Relaxed structures: amorphous SiO2/HfO2 with an oxide layer of 75% Ac and 25% Ta

Each slab has the added oxide between SiO2 below and HfO2 above. Learned potentials melted, quenched and relaxed it. DFT then relaxed only its middle, for up to 12 steps.

A slab (Ac6Hf24O110Si24Ta2), relaxed in r2SCAN:
166
Lattice="10.5 0 0 0 10.5 0 0 0 30" pbc="T T F"
O 7.79 6.24 5.299
O 10.41 6.859 5.289
O 4.939 6.402 5.351
O 6.233 4.165 5.524
O 9.533 4.225 5.629
O 2.525 7.428 5.674
O 0.733 9.463 5.66
O 2.498 0.951 5.839
O 10.414 1.648 5.946
O 7.831 2.153 5.921
Si 6.339 5.727 5.854
Si 9.263 5.832 5.882
Si 0.988 7.881 6.01
O 5.089 1.95 6.083
Si 1.001 0.464 6.287
Si 6.422 2.822 6.392
Si 9.294 2.764 6.355
Si 3.802 6.824 6.466
Si 3.625 1.691 6.751
O 2.949 3.075 7.237
O 4.55 7.909 7.431
O 3.467 5.588 7.499
O 6.349 5.993 7.461
O 9.305 6.053 7.506
O 0.857 7.606 7.612
O 1.061 4.887 7.849
O 0.977 0.293 7.893
O 7.126 8.416 7.936
O 3.947 0.714 7.984
O 9.174 3.035 7.979
O 6.599 3.22 7.979
Si 2.572 4.368 8.112
Si 0.24 6.236 8.242
Si 5.906 7.375 8.166
O 9.079 9.995 8.624
O 6.504 0.295 8.729
Si 7.905 3.385 8.956
Si 7.565 9.588 8.955
Si 0.079 10.269 9.112
Si 4.964 0.612 9.251
O 2.57 4.012 9.666
O 5.7 7.016 9.692
O 7.768 4.71 9.802
O 0.176 6.33 9.857
O 0.772 9.127 10.026
O 4.831 2.065 10.055
O 0.097 0.959 10.202
O 4.465 9.881 10.169
O 8.309 2.347 10.277
O 7.606 9.163 10.496
O 4.722 4.786 10.826
Si 9.771 2.08 10.915
O 0.3 3.325 10.944
Si 5.07 6.389 11.018
Si 1.82 3.879 11.088
Si 4.543 3.176 11.205
O 3.877 7.459 11.349
Si 0.31 6.293 11.485
Si 1.129 9.122 11.611
Si 4.098 9.101 11.568
O 2.996 3.04 11.877
O 1.527 5.242 11.874
O 2.596 9.681 11.953
Ac 7.65 4.431 12.132
O 0.955 7.626 12.111
O 9.418 6.048 12.231
O 6.21 6.425 12.165
O 5.555 2.945 12.43
O 9.496 1.804 12.529
O 10.47 9.888 12.501
O 5.236 9.353 12.646
Ac 7.426 8.485 12.655
Si 9.968 0.551 13.479
O 8.574 10.495 14.197
O 6.619 4.819 14.447
O 0.507 0.915 14.635
Ac 4.622 3.126 14.679
O 7.736 7.352 15.051
O 2.58 8.846 15.265
O 6.144 1.464 15.412
O 2.649 2.059 15.591
Ta 6.297 6.171 15.671
O 5.081 7.75 15.718
Ta 7.782 0.825 15.782
Hf 1.925 0.137 15.964
O 8.839 2.258 16.138
O 4.736 5.064 16.227
Ac 0.566 3.149 16.445
Si 3.706 8.374 16.35
Ac 9.409 7.634 16.74
O 0.38 9.583 16.926
O 3.822 9.972 17.017
O 7.341 5.806 17.23
O 7.659 10.086 17.158
O 0.15 5.528 17.314
O 3.238 7.424 17.566
O 1.312 1.27 17.687
Ac 3.959 5.33 18.509
O 5.85 3.627 18.836
Hf 0.346 10.444 18.831
O 5.814 0.994 18.928
O 9.229 3.663 18.928
O 1.876 3.927 18.872
O 9.23 8.913 18.938
O 9.086 0.991 18.997
O 5.716 8.962 19.014
Hf 4.159 10.291 18.988
Hf 7.441 4.832 19.063
O 2.195 9.596 19.209
Hf 0.194 5.113 19.26
Hf 7.435 10.308 19.261
O 8.91 6.177 19.674
O 6.174 6.188 19.752
O 3.68 1.481 20.071
O 0.787 6.856 20.09
O 0.601 1.45 20.42
Hf 5.638 2.474 20.438
O 3.729 6.856 20.442
Hf 9.18 2.369 20.533
Hf 2.176 2.739 20.533
Hf 5.533 7.79 20.608
Hf 9.379 7.87 20.599
Hf 2.24 8.161 20.579
O 7.409 1.27 20.808
O 7.505 8.889 20.949
O 3.966 3.823 21.008
O 7.467 3.843 20.955
O 0.385 3.97 21.048
O 4.032 9.325 21.012
O 0.383 9.203 21.052
O 2.199 2.739 22.669
O 5.697 2.738 22.669
O 9.198 2.738 22.67
O 2.196 7.988 22.67
O 5.699 7.988 22.672
O 9.198 7.989 22.672
O 2.199 0.014 22.865
O 5.701 0.013 22.864
O 9.198 0.012 22.869
O 2.202 5.264 22.862
O 5.698 5.263 22.865
O 9.199 5.262 22.869
Hf 0.45 4.15 23.153
Hf 3.949 4.149 23.154
Hf 7.447 4.15 23.154
Hf 0.449 9.399 23.157
Hf 3.949 9.4 23.154
Hf 7.448 9.399 23.159
Hf 2.2 1.486 24.252
Hf 5.7 1.484 24.252
Hf 9.199 1.485 24.254
Hf 2.2 6.734 24.252
Hf 5.698 6.734 24.255
Hf 9.2 6.734 24.255
O 0.45 2.776 24.623
O 3.949 2.777 24.625
O 7.445 2.776 24.624
O 0.449 8.024 24.627
O 3.945 8.027 24.624
O 7.448 8.027 24.63
O 0.45 0.337 24.679
O 3.95 0.337 24.679
O 7.448 0.337 24.683
O 0.452 5.584 24.678
O 3.95 5.586 24.681
O 7.447 5.588 24.678

A slab (Ac6Hf24O110Si24Ta2), relaxed in r2SCAN:
166
Lattice="10.5 0 0 0 10.5 0 0 0 30" pbc="T T F"
O 8.519 3.264 5.423
O 7.074 5.351 5.353
O 4.987 6.878 5.512
O 9.658 9.838 5.544
O 0.181 1.954 5.692
O 0.359 4.674 5.704
O 10.15 7.222 5.715
O 5.812 2.971 5.791
O 3.707 4.437 5.827
O 2.232 6.563 5.782
O 7.643 7.976 5.793
Si 7.146 3.866 6.021
Si 6.57 6.749 6.003
Si 9.993 3.36 6.115
Si 3.713 6.039 6.175
Si 9.18 8.419 6.22
Si 0.029 0.477 6.343
Si 0.732 6.16 6.284
O 3.584 1.677 6.435
Si 4.358 3.107 6.524
O 1.559 10.446 6.552
Si 2.772 0.63 7.394
O 7.267 3.893 7.646
O 6.54 6.491 7.591
O 9.819 3.483 7.726
O 9.779 0.637 7.788
O 3.912 6.239 7.779
O 9.44 8.628 7.839
O 0.684 6.24 7.914
O 3.672 9.899 7.996
O 4.418 3.445 8.095
O 2.139 1.494 8.622
Si 8.556 4.02 8.6
Si 5.299 6.483 8.603
O 8.817 5.601 8.924
Si 9.726 9.904 8.864
O 5.124 7.945 9.229
Si 10.335 6.143 9.323
Si 4.585 9.472 9.291
O 6.002 10.347 9.267
Si 4.609 3.889 9.605
O 5.382 5.318 9.716
O 0.464 10.336 9.829
O 8.225 3.14 9.914
O 8.523 9.87 9.94
Si 1.433 1.169 10.039
O 3.116 3.908 10.181
O 0.726 5.126 10.208
O 5.563 2.814 10.337
O 10.104 7.394 10.342
O 0.71 2.616 10.384
Si 7.043 10.198 10.477
O 3.851 9.765 10.646
Si 1.617 3.936 10.773
Si 7.049 2.688 10.934
O 7.258 1.104 11.297
O 1.995 0.872 11.499
O 6.504 9.127 11.582
Si 10.171 7.573 12.019
O 7.225 3.514 12.287
O 0.714 8.767 12.297
O 1.949 4.061 12.368
O 8.713 8.29 12.557
Ac 10.338 0.281 12.683
Ac 3.9 0.16 12.774
O 10.356 6.249 12.845
Si 7.138 8.419 12.931
O 4.137 2.517 12.954
O 4.404 5.219 12.992
Si 3.414 3.906 13.214
O 6.348 7.058 13.346
Si 7.278 3.323 13.893
Si 5.431 5.881 14.091
O 6.941 9.565 14.076
O 1.912 0.822 14.156
O 6.627 1.887 14.369
O 8.776 3.288 14.463
O 6.436 4.617 14.547
Ac 0.371 4.702 14.594
O 2.858 4.02 14.716
O 10.322 9.72 14.936
O 3.02 8.922 15.072
O 4.639 6.519 15.358
Ta 1.547 10.075 15.531
Ta 6.862 0.37 15.608
O 9.04 5.649 15.994
O 5.158 0.381 16.236
O 1.503 6.44 16.177
Ac 3.41 2.512 16.435
Hf 3.158 7.424 16.474
Ac 9.651 7.755 16.521
O 7.788 9.493 16.705
O 7.932 1.456 16.758
O 1.583 0.886 16.887
O 1.065 3.804 16.854
Ac 7.831 4.035 17.098
O 1.39 8.907 17.179
O 5.359 3.784 17.346
O 3.922 8.451 18.137
Hf 1.343 4.967 18.321
Hf 8.234 0.011 18.41
O 3.171 6.149 18.403
O 10.353 6.367 18.525
O 10.039 1.087 18.61
O 6.398 0.959 18.716
O 6.484 5.941 18.665
Hf 1.194 10.356 18.683
O 3.235 0.658 18.81
O 2.989 3.559 18.791
Hf 4.766 4.852 18.878
O 9.738 9.078 18.913
Hf 4.981 9.953 19.049
O 6.907 8.997 19.149
O 8.183 3.258 19.546
O 0.504 3.843 19.724
O 1.602 8.801 19.987
Hf 6.572 7.306 20.136
Hf 3.162 7.514 20.103
Hf 10.31 7.486 20.134
Hf 3.233 2.13 20.198
Hf 9.956 2.336 20.192
Hf 6.651 2.197 20.253
O 5.034 3.415 20.273
O 1.351 1.181 20.556
O 4.79 6.157 20.634
O 8.429 6.709 20.643
O 4.791 8.708 20.586
O 4.862 0.911 20.714
O 8.307 0.903 20.668
O 1.485 6.319 20.655
O 3.121 2.171 22.312
O 6.626 2.168 22.311
O 10.123 2.171 22.315
O 3.12 7.422 22.313
O 6.625 7.418 22.309
O 10.126 7.419 22.309
O 3.124 4.893 22.508
O 6.624 4.891 22.502
O 10.125 4.891 22.51
O 3.123 10.144 22.511
O 6.625 10.14 22.505
O 10.123 10.142 22.505
Hf 1.372 0.758 22.797
Hf 4.874 0.756 22.794
Hf 8.374 0.758 22.796
Hf 1.374 6.008 22.797
Hf 4.874 6.006 22.793
Hf 8.374 6.006 22.791
Hf 3.124 3.42 23.897
Hf 6.624 3.42 23.895
Hf 10.123 3.42 23.901
Hf 3.123 8.67 23.898
Hf 6.624 8.668 23.895
Hf 10.123 8.669 23.895
O 1.373 2.125 24.272
O 4.873 2.123 24.266
O 8.374 2.125 24.271
O 1.374 4.568 24.325
O 4.875 4.566 24.32
O 8.37 4.568 24.322
O 1.371 7.375 24.272
O 4.876 7.373 24.267
O 8.375 7.375 24.265
O 1.371 9.818 24.323
O 4.875 9.815 24.321
O 8.372 9.816 24.322

A slab (Ac6Hf24O110Si24Ta2), relaxed in r2SCAN:
166
Lattice="10.5 0 0 0 10.5 0 0 0 30" pbc="T T F"
O 1.726 0.815 5.409
O 8.563 4.352 5.463
O 8.873 7.211 5.542
O 9.904 9.843 5.53
O 4.494 1.259 5.608
O 7.326 1.817 5.733
O 9.898 2.016 5.767
O 2.766 3.223 5.79
O 5.592 3.574 6.014
Si 0.227 0.651 6.071
Si 2.967 1.622 6.101
Si 8.563 2.838 6.148
Si 8.208 5.837 6.118
O 6.58 5.995 6.071
Si 5.797 2.002 6.276
O 1.761 5.754 6.295
Si 9.53 8.482 6.358
Si 2.728 4.519 6.744
Si 5.654 4.928 6.879
O 0.451 7.987 6.912
O 4.114 5.325 7.005
Si 1.43 6.865 7.446
O 8.553 8.902 7.571
O 0.432 0.506 7.687
O 2.876 1.287 7.695
O 8.64 5.703 7.689
O 5.712 1.647 7.846
O 8.455 3.114 7.762
O 2.737 7.598 8.076
O 2.188 3.916 8.159
O 6.353 4.644 8.326
Si 7.969 4.474 8.536
Si 1.719 0.686 8.67
O 0.811 6.047 8.698
O 6.681 10.021 8.989
Si 8.082 9.222 9.068
Si 6.191 1.04 9.261
O 2.144 9.794 9.292
Si 1.732 4.889 9.364
Si 2.875 8.407 9.46
O 8.049 7.706 9.698
O 7.297 2.02 9.932
O 4.433 8.561 9.87
O 1.35 1.568 10.045
O 8.457 4.328 10.045
O 3.143 5.375 10.054
O 5.031 0.927 10.384
O 8.681 9.998 10.43
O 0.753 4.407 10.52
O 2.206 7.658 10.76
Si 8.194 2.899 10.939
O 9.578 2.151 11.246
Si 3.022 6.367 11.336
Si 4.924 8.442 11.415
Si 0.655 1.846 11.522
O 6.521 8.444 11.541
Ac 7.922 6.31 11.616
Si 7.822 9.525 11.769
O 4.455 6.93 11.883
Si 5.272 0.647 11.985
Si 0.843 4.656 12.145
O 7.47 3.59 12.178
O 6.908 0.309 12.279
O 4.467 9.723 12.301
O 1.159 3.094 12.502
O 2.2 5.563 12.456
O 0.89 0.604 12.57
O 10.053 5.466 12.643
O 8.693 8.586 12.73
O 4.811 1.833 12.884
Si 0.692 0.578 14.194
Ac 6.172 3.227 14.172
O 6.963 6.24 14.249
O 10.072 1.733 14.537
O 4.035 4.491 14.568
Ac 9.902 7.342 14.647
O 3.594 7.77 14.627
O 0.239 9.622 14.774
O 1.341 6.04 14.92
Ta 3.153 6.038 15.16
O 1.919 0.776 15.278
O 5.06 1.477 15.742
O 7.792 1.829 15.851
Ac 4.825 9.401 15.929
Si 9.4 2.006 16.013
Ta 6.745 6.315 16.079
Ac 2.868 2.77 16.466
O 6.81 4.456 16.541
O 8.679 6.214 16.508
O 9.725 3.503 16.564
O 4.838 6.655 16.581
O 7.1 8.15 16.673
O 2.799 5.187 16.913
Hf 0.86 9.949 16.854
O 10.117 0.975 17.042
O 10.143 8.412 17.012
Hf 6.264 1.804 17.311
O 2.836 9.457 17.385
Hf 8.688 4.596 17.852
O 6.005 10.498 18.014
O 4.683 2.695 18.078
Hf 3.76 6.21 18.325
Hf 8.707 7.778 18.254
O 7.504 2.911 18.54
O 9.973 6.069 18.619
O 1.939 2.74 18.726
O 7.256 6.236 18.701
O 2.092 7.056 18.884
O 0.897 9.941 18.986
O 4.652 7.866 19.238
O 8.264 9.629 19.266
Hf 2.813 9.09 19.43
O 9.518 3.873 19.693
O 4.514 5.132 19.76
Hf 6.174 9.847 19.95
O 4.184 10.417 20.002
Hf 0.683 2.786 20.209
Hf 0.639 6.484 20.216
O 9.635 7.876 20.232
Ac 4.024 2.452 20.315
Hf 6.083 6.267 20.339
Hf 8.018 2.755 20.416
Hf 10.036 9.868 20.424
O 9.544 1.377 20.491
O 6.707 1.16 20.777
O 1.464 4.629 20.838
O 7.002 4.535 20.92
O 6.723 8.114 20.891
O 1.62 8.267 20.928
O 1.791 1.264 20.958
O 0.276 2.88 22.511
O 5.525 2.88 22.517
O 0.274 6.382 22.512
O 5.523 6.383 22.517
O 0.273 9.88 22.512
O 5.522 9.881 22.518
O 2.804 2.881 22.711
O 8.053 2.882 22.715
O 2.802 6.381 22.711
O 8.051 6.384 22.715
O 2.801 9.882 22.712
O 8.05 9.882 22.715
Hf 1.69 1.132 22.995
Hf 6.939 1.132 23.003
Hf 1.691 4.63 22.996
Hf 6.941 4.632 23.001
Hf 1.689 8.131 22.996
Hf 6.938 8.133 23.005
Hf 4.276 2.88 24.101
Hf 9.528 2.881 24.099
Hf 4.274 6.38 24.102
Hf 9.527 6.382 24.099
Hf 4.273 9.881 24.102
Hf 9.527 9.881 24.099
O 0.322 1.132 24.467
O 3.129 1.132 24.524
O 5.57 1.131 24.474
O 8.381 1.132 24.528
O 0.322 4.629 24.467
O 3.13 4.631 24.526
O 5.571 4.631 24.472
O 8.383 4.634 24.527
O 0.322 8.132 24.47
O 3.129 8.131 24.523
O 5.569 8.131 24.477
O 8.382 8.133 24.528

A slab (Ac6Hf24O110Si24Ta2), relaxed in r2SCAN:
166
Lattice="10.5 0 0 0 10.5 0 0 0 30" pbc="T T F"
O 9.453 1.031 5.393
O 2.692 1.472 5.406
O 0.976 9.902 5.385
O 3.265 4.152 5.628
O 9.105 8.671 5.592
O 3.424 9.337 5.578
O 4.354 6.725 5.652
O 8.498 3.562 5.775
Si 9.963 10.041 5.905
O 0.69 3.065 6.024
Si 2.359 10.477 6
O 5.934 4.643 6.063
O 8.193 6.123 6.119
Si 9.647 2.476 6.188
Si 2.338 2.895 6.156
Si 4.397 5.188 6.266
Si 4.208 8.184 6.399
Si 7.524 4.675 6.503
Si 8.807 7.499 6.725
O 5.645 8.907 6.677
O 9.979 10.101 7.527
O 2.252 0.192 7.633
O 10.143 7.243 7.588
O 2.799 2.696 7.712
O 9.347 2.107 7.751
O 3.961 5.355 7.835
O 3.351 7.867 7.752
O 7.769 8.031 7.832
O 7.481 0.161 7.879
Si 6.704 9.219 7.862
O 7.533 4.379 8.09
Si 9.003 0.622 8.308
Si 2.952 1.328 8.577
Si 3.072 6.487 8.587
O 1.5 6.109 8.72
O 4.458 0.77 8.841
Si 0.022 6.606 8.995
O 5.913 9.242 9.243
O 9.566 5.353 9.372
Si 8.059 4.799 9.546
O 9.102 0.467 9.898
O 2.182 1.429 10.002
O 3.786 6.714 10.029
Si 4.995 10.291 10.068
O 0.035 7.685 10.187
O 7.167 5.899 10.338
O 7.962 3.502 10.496
O 3.917 9.246 10.802
Si 4.422 7.724 11.114
O 5.672 0.64 11.237
O 6.061 7.935 11.294
Si 1.514 1.674 11.441
O 0.805 3.135 11.393
Si 9.207 0.423 11.496
Si 7.256 6.894 11.615
Si 10.431 7.209 11.745
O 0.33 0.602 11.807
O 0.598 5.716 11.848
O 8.804 7.109 11.982
Si 8.036 3.244 12.089
O 8.467 1.701 12.175
Si 0.335 4.267 12.446
O 4.072 6.956 12.527
O 8.646 9.796 12.462
O 2.585 1.528 12.642
O 9.203 4.212 12.721
O 0.739 8.116 12.738
O 6.79 3.325 13.09
O 6.684 6.394 13.082
Ac 6.089 0.925 13.444
Si 5.167 6.725 13.711
O 1.038 3.92 13.862
Si 2.885 1.281 14.248
Ac 0.027 9.721 14.175
O 3.472 10.247 14.355
O 5.144 8.14 14.526
O 4.128 2.214 14.682
O 5.094 5.44 14.661
O 9.111 2.377 14.963
O 1.49 1.473 15.097
Ac 7.679 5.017 15.054
O 9.378 7.824 15.409
Ta 0.29 3.246 15.537
Ta 3.603 8.649 15.669
O 9.941 4.883 15.833
O 1.716 8.977 15.896
O 3.264 6.861 16.1
O 6.988 0.007 16.328
Ac 4.037 4.168 16.329
O 9.511 10.383 16.504
Hf 8.37 1.614 16.657
O 6.909 3.168 16.68
O 1.667 3.864 16.702
Hf 8.294 8.677 16.734
O 7.041 6.975 16.787
Ac 0.933 6.717 17.099
O 4.435 9.497 17.099
O 10.183 2.39 17.4
Ac 1.097 10.431 17.925
Hf 5.838 0 18.136
O 5.022 1.838 18.279
O 9.552 8.192 18.266
O 5.313 5.021 18.373
O 2.692 5.029 18.533
O 7.622 1.479 18.619
O 2.372 1.872 18.574
O 7.794 4.941 18.649
O 2.193 8.411 18.579
Hf 6.59 6.638 18.68
O 7.084 8.836 18.67
Hf 6.405 3.312 18.85
Hf 1.248 3.579 18.829
O 0.089 5.354 19.02
O 4.909 7.108 19.762
O 4.743 10.238 19.789
O 9.988 10.401 19.807
Hf 8.675 8.824 20.047
Hf 3.686 1.62 20.07
O 10.156 3.086 20.097
Hf 3.826 5.236 20.099
Hf 3.386 8.58 20.103
Hf 8.902 1.506 20.234
Hf 9.075 4.898 20.151
O 4.919 3.366 20.283
O 7.939 6.843 20.425
O 7.644 3.29 20.589
O 2.372 3.439 20.599
O 2.399 10.416 20.616
O 2.521 6.787 20.714
O 7.603 10.398 20.701
O 3.59 1.61 22.262
O 8.841 1.609 22.263
O 3.59 5.104 22.259
O 8.839 5.106 22.264
O 3.588 8.609 22.257
O 8.838 8.607 22.262
O 1.062 1.612 22.458
O 6.312 1.605 22.451
O 1.06 5.108 22.455
O 6.311 5.101 22.456
O 1.06 8.609 22.457
O 6.31 8.603 22.454
Hf 2.18 3.36 22.746
Hf 7.43 3.354 22.744
Hf 2.175 6.857 22.741
Hf 7.426 6.853 22.745
Hf 2.176 10.36 22.744
Hf 7.427 10.355 22.744
Hf 4.844 1.603 23.845
Hf 10.093 1.609 23.849
Hf 4.841 5.101 23.845
Hf 10.092 5.106 23.848
Hf 4.839 8.603 23.842
Hf 10.089 8.607 23.847
O 3.549 3.358 24.221
O 8.798 3.357 24.221
O 3.545 6.859 24.212
O 8.794 6.86 24.22
O 3.546 10.355 24.216
O 8.796 10.357 24.219
O 0.741 3.36 24.274
O 5.991 3.35 24.27
O 0.737 6.856 24.27
O 5.986 6.852 24.269
O 0.737 10.359 24.269
O 5.988 10.354 24.266

A slab (Ac6Hf24O110Si24Ta2), relaxed in r2SCAN:
166
Lattice="10.5 0 0 0 10.5 0 0 0 30" pbc="T T F"
O 9.097 1.572 5.321
O 8.231 4.339 5.409
O 7.171 6.848 5.411
O 8.261 9.441 5.467
O 0.413 10.182 5.71
Si 9.341 0.075 5.972
Si 8.939 3.014 6.113
O 5.529 4.785 6.081
Si 7.1 5.345 6.091
Si 7.196 8.347 6.099
O 5.653 8.899 6.117
O 3.192 10.084 6.062
O 5.599 0.946 6.295
O 2.897 3.779 6.534
O 10.487 3.394 6.624
Si 4.717 10.113 6.682
Si 1.708 10.411 6.694
O 1.726 1.472 7.132
O 7.702 2.66 7.136
Si 4.393 4.19 7.14
Si 1.526 3.075 7.198
Si 6.295 1.896 7.433
O 9.164 0.213 7.59
O 7.702 8.119 7.628
O 7.541 5.536 7.651
O 5.116 2.912 7.836
O 1.435 9.415 7.95
O 4.487 10.1 8.291
O 4.138 5.215 8.373
O 6.744 0.899 8.625
Si 7.386 6.855 8.595
O 1.603 3.578 8.731
Si 8.28 0.438 8.91
O 5.848 6.997 9.094
O 3.556 7.7 9.231
Si 4.435 6.351 9.456
Si 4.115 9.202 9.57
Si 1.316 9.503 9.575
O 8.931 1.665 9.743
O 8.356 6.658 9.836
O 8.024 9.623 9.854
O 0.589 8.12 9.951
O 0.529 0.31 10.072
Si 1.498 3.984 10.31
O 2.779 9.771 10.291
O 0.986 5.527 10.503
O 5.339 9.239 10.642
Si 10.187 1.502 10.742
O 0.461 2.892 10.946
O 4.367 5.923 11.005
Si 6.929 9.395 11.044
O 2.901 3.817 11.102
Si 0.667 7.017 11.141
Si 8.247 6.709 11.455
O 7.293 7.998 11.802
O 7.016 0.189 11.986
O 9.755 6.93 11.958
Si 3.766 4.799 12.109
O 7.785 5.314 12.069
O 9.615 0.987 12.185
O 1.592 7.575 12.288
O 7.743 2.74 12.449
Si 8.044 1.185 12.752
O 5.031 4.093 12.83
Ac 3.613 8.33 13.12
Si 8.188 4.153 13.168
O 2.914 5.571 13.191
O 4.357 0.177 13.495
O 9.699 4.112 13.713
O 8.111 0.772 14.279
O 1.927 10.228 14.268
Si 3.158 0.798 14.399
O 2.51 2.287 14.374
Si 5.581 4.035 14.388
O 7.168 4.421 14.396
Ac 0.815 5.955 14.528
Ac 0.139 1.506 14.684
O 5.376 7.765 14.876
O 5.377 2.597 15.054
O 4.8 5.114 15.351
O 2.772 7.625 15.404
Ac 5.996 10.427 15.417
O 9.709 7.345 15.553
O 3.713 0.597 15.958
Ta 4.372 6.907 16.207
O 10.223 10.2 16.279
O 9.147 2.178 16.498
Ac 3.598 3.099 16.698
O 2.457 5.367 16.672
O 10.482 5.035 16.838
Ac 2.033 9.558 17.05
Hf 8.656 7.264 17.113
O 7.641 9.041 17.078
O 7.67 5.54 17.226
O 4.691 8.615 17.284
Hf 8.725 0.305 17.351
O 6.842 1.242 17.351
O 1.56 1.847 17.368
Hf 8.941 3.897 17.359
O 4.999 6.156 17.897
Ta 1.355 5.724 18.193
O 2.01 7.384 18.301
O 9.919 6.858 18.672
O 7.522 3.568 18.839
O 4.768 0.367 18.878
O 4.971 3.429 18.861
O 9.854 0.425 18.961
O 10.128 3.46 18.963
Hf 5.869 8.916 18.952
Hf 6.331 5.333 19.105
Hf 1.023 1.695 19.239
Hf 6.322 1.791 19.227
O 2.376 4.594 19.336
O 7.206 7.376 19.286
O 2.026 10.363 19.441
O 7.315 10.275 19.477
O 2.614 2.093 20.396
Hf 3.661 0.245 20.532
Hf 3.814 3.733 20.519
Hf 9.046 6.952 20.522
Hf 8.961 3.662 20.617
O 7.832 5.322 20.582
Hf 8.858 0.228 20.73
O 7.785 1.968 20.675
O 4.924 9.038 20.723
O 5.141 5.242 20.807
O 10.301 5.396 20.942
O 10.298 1.845 20.994
O 5.045 1.9 20.954
O 9.618 8.863 20.954
O 1.621 0.142 22.542
O 6.873 0.15 22.549
O 1.623 3.646 22.543
O 6.873 3.64 22.549
O 1.623 7.144 22.547
O 6.872 7.144 22.548
O 4.345 0.146 22.738
O 9.594 0.144 22.737
O 4.345 3.644 22.741
O 9.595 3.646 22.74
O 4.346 7.144 22.742
O 9.594 7.145 22.741
Hf 0.209 1.895 23.024
Hf 5.463 1.895 23.034
Hf 0.211 5.396 23.029
Hf 5.46 5.394 23.031
Hf 0.21 8.895 23.028
Hf 5.46 8.896 23.029
Hf 2.873 0.143 24.127
Hf 8.126 0.144 24.132
Hf 2.873 3.642 24.13
Hf 8.126 3.643 24.133
Hf 2.874 7.143 24.131
Hf 8.125 7.144 24.131
O 1.579 1.895 24.497
O 6.83 1.897 24.511
O 1.579 5.395 24.504
O 6.83 5.396 24.504
O 1.579 8.899 24.502
O 6.83 8.898 24.502
O 4.021 1.892 24.556
O 9.274 1.893 24.553
O 4.021 5.393 24.556
O 9.272 5.394 24.555
O 4.02 8.894 24.553
O 9.272 8.895 24.555
